Relaxed point defects in CuBaYSe3 (Cmcm)

Each is one defect in a periodic cell, named by the atoms that it adds and removes. Nearby atoms may have rearranged, and its site needn't be the most stable one. Unless it was free, the lattice is the bulk crystal's, which may come from another functional.

One interstitial H atom (Ba10Cu10HSe30Y10, charge +1), loosely relaxed in r2SCAN:
61
Lattice="0 0 10.6515 -10.4188 -7.014 0 10.4188 -7.014 0" pbc="T T T"
Y -6.296 -7.019 0.001
Y 6.296 -7.019 0
H 0.058 -10.239 0.361
Se -4.185 -8.901 0.654
Se 4.186 -8.901 0.656
Se 0.007 -8.819 0.699
Se -2.068 -1.876 0.655
Se 2.071 -1.875 0.656
Se 0.001 -13.057 2.648
Se -2.07 -6.131 2.649
Cu -8.338 -7.459 2.655
Cu -4.168 -7.507 2.666
Cu 4.171 -7.505 2.667
Cu 8.341 -7.458 2.656
Se -6.235 -6.081 2.66
Se 2.076 -6.125 2.653
Se 6.238 -6.08 2.66
Ba -4.144 -3.567 2.665
Ba 0.001 -3.575 2.65
Ba 4.148 -3.566 2.666
Ba -2.138 -10.599 2.773
Ba 2.142 -10.6 2.784
Cu 0.007 -7.443 2.847
Se -4.18 -8.899 4.688
Se 0 -8.923 4.726
Se 4.182 -8.899 4.689
Se -2.079 -1.884 4.65
Se 2.08 -1.883 4.651
Y -6.253 -7.026 5.321
Y -2.098 -7.009 5.347
Y 2.101 -7.009 5.349
Y 6.257 -7.026 5.322
Y 0.001 -0.023 5.3
Se -2.089 -12.166 5.957
Se 2.093 -12.166 5.958
Se -4.161 -5.144 5.98
Se 0.002 -5.149 5.988
Se 4.166 -5.145 5.983
Ba 0 -10.504 7.84
Ba -4.168 -10.466 7.958
Ba 4.171 -10.467 7.957
Se -2.082 -7.971 8
Se 2.083 -7.972 8.003
Se 6.264 -7.951 7.99
Se -6.262 -7.948 7.99
Cu -4.164 -6.564 7.98
Cu 0.002 -6.564 7.992
Cu 4.166 -6.567 7.983
Cu -8.338 -6.544 7.991
Cu 8.339 -6.545 7.99
Ba -2.069 -3.451 7.989
Ba 2.071 -3.45 7.989
Se 0.001 -0.929 7.977
Se -2.062 -12.117 9.983
Se 2.061 -12.115 9.984
Se -0.001 -5.211 10.03
Se -4.211 -5.118 9.977
Se 4.211 -5.117 9.977
Y -0.001 -14.018 10.638
Y -2.228 -6.96 10.605
Y 2.227 -6.957 10.609

One interstitial H atom (Ba10Cu10HSe30Y10, charge -1), loosely relaxed in r2SCAN:
61
Lattice="0 0 10.6515 -10.4188 -7.014 0 10.4188 -7.014 0" pbc="T T T"
Y -6.31 -7.015 0.014
Y -2.085 -7.029 0.014
Y 2.139 -7.012 0.015
Y 6.495 -6.944 0.088
Y 10.173 -6.944 0.095
Se -2.086 -2.175 0.574
Se -4.176 -8.885 0.669
Se 0.008 -8.882 0.668
Se 4.231 -8.846 0.661
Se 2.019 -1.833 0.662
H 8.329 -6.598 1.069
Ba -2.083 -10.649 2.639
Ba 2.116 -10.538 2.628
Cu 8.318 -7.446 2.561
Ba 4.128 -3.521 2.63
Se 0.14 -13.049 2.739
Cu -8.262 -7.475 2.698
Cu -4.144 -7.469 2.666
Cu -0.021 -7.469 2.665
Cu 4.091 -7.475 2.694
Se -6.222 -6.068 2.677
Se -2.085 -6.061 2.674
Se 2.053 -6.064 2.678
Se 6.114 -6.036 2.735
Ba -4.173 -3.539 2.652
Ba 0.002 -3.537 2.652
Se -2.083 -1.84 4.605
Se -4.162 -8.896 4.665
Se -0.011 -8.897 4.663
Se 4.151 -8.902 4.695
Se 2.095 -1.889 4.699
Y -6.247 -7.014 5.337
Y -2.086 -7.009 5.335
Y 2.074 -7.016 5.337
Y -10.404 -7.022 5.354
Y 6.236 -7.024 5.351
Se -2.083 -12.16 5.923
Se 2.109 -12.155 6
Se -4.168 -5.135 6.002
Se -0.001 -5.135 6
Se 4.14 -5.144 5.997
Ba -4.192 -10.453 7.901
Ba 0.027 -10.451 7.909
Se -6.268 -7.956 8
Se -2.083 -7.957 7.992
Se 2.102 -7.954 8
Se 6.267 -7.939 8.029
Cu -4.174 -6.575 7.989
Cu 0.006 -6.572 7.989
Cu -8.342 -6.548 8.008
Cu 4.177 -6.547 8.008
Cu 8.335 -6.544 7.953
Ba -2.081 -3.464 8.036
Ba 2.073 -3.457 8.047
Se -0.016 -0.925 8.031
Ba 4.17 -10.472 8.05
Se -2.085 -11.91 9.765
Se 2.032 -12.157 10.015
Se -4.191 -5.175 9.997
Se 0.017 -5.175 9.999
Se 4.216 -5.141 10.014

One interstitial H atom (Ba10Cu10HSe30Y10, atomic moments summing to 0.7 μB), loosely relaxed in r2SCAN:
61
Lattice="0 0 10.6515 -10.4188 -7.014 0 10.4188 -7.014 0" pbc="T T T"
Y -6.279 -7.016 0.01
Y -2.085 -7.028 0.015
Y 2.107 -7.015 0.01
Y 6.356 -6.977 0.042
Y 10.312 -6.977 0.045
Se -2.083 -2.068 0.608
Se -4.173 -8.889 0.668
Se 0.004 -8.888 0.667
Se 4.211 -8.864 0.66
Se 2.04 -1.851 0.661
H 8.333 -6.526 1.171
Cu 8.331 -7.373 2.486
Ba 2.102 -10.533 2.646
Ba 4.142 -3.517 2.648
Se 0.112 -13.058 2.72
Ba -2.083 -10.591 2.67
Cu -8.28 -7.481 2.689
Cu -4.155 -7.467 2.668
Cu -0.012 -7.47 2.668
Cu 4.11 -7.481 2.687
Se -6.241 -6.071 2.675
Se -2.086 -6.07 2.674
Se 2.071 -6.071 2.674
Se 6.139 -6.04 2.718
Ba -4.179 -3.574 2.664
Ba 0.008 -3.576 2.665
Se -2.085 -1.78 4.522
Se -4.169 -8.891 4.672
Se -0.005 -8.893 4.671
Se 4.161 -8.895 4.691
Se 2.085 -1.882 4.693
Y -6.245 -7.014 5.338
Y -2.085 -7.012 5.335
Y 2.072 -7.015 5.337
Y -10.393 -7.007 5.359
Y 6.222 -7.007 5.356
Se -2.084 -12.162 5.957
Se 2.099 -12.156 5.997
Se -4.165 -5.131 5.998
Se -0.004 -5.13 5.997
Se 4.148 -5.142 5.997
Ba -4.189 -10.447 7.935
Ba 0.021 -10.445 7.938
Ba 4.163 -10.48 8.03
Se -6.264 -7.955 7.998
Se -2.085 -7.953 7.997
Se 2.096 -7.953 7.998
Se 6.265 -7.966 8.01
Cu -8.347 -6.559 8
Cu -4.174 -6.567 7.994
Cu 0.004 -6.564 7.994
Cu 4.18 -6.558 7.999
Cu 8.334 -6.572 7.959
Ba -2.081 -3.486 8.023
Ba 2.08 -3.466 8.028
Se -0.014 -0.951 8.011
Se -2.085 -12.029 9.842
Se 2.047 -12.166 10.008
Se -4.179 -5.16 10.003
Se 0.007 -5.159 10.005
Se 4.2 -5.15 10.007
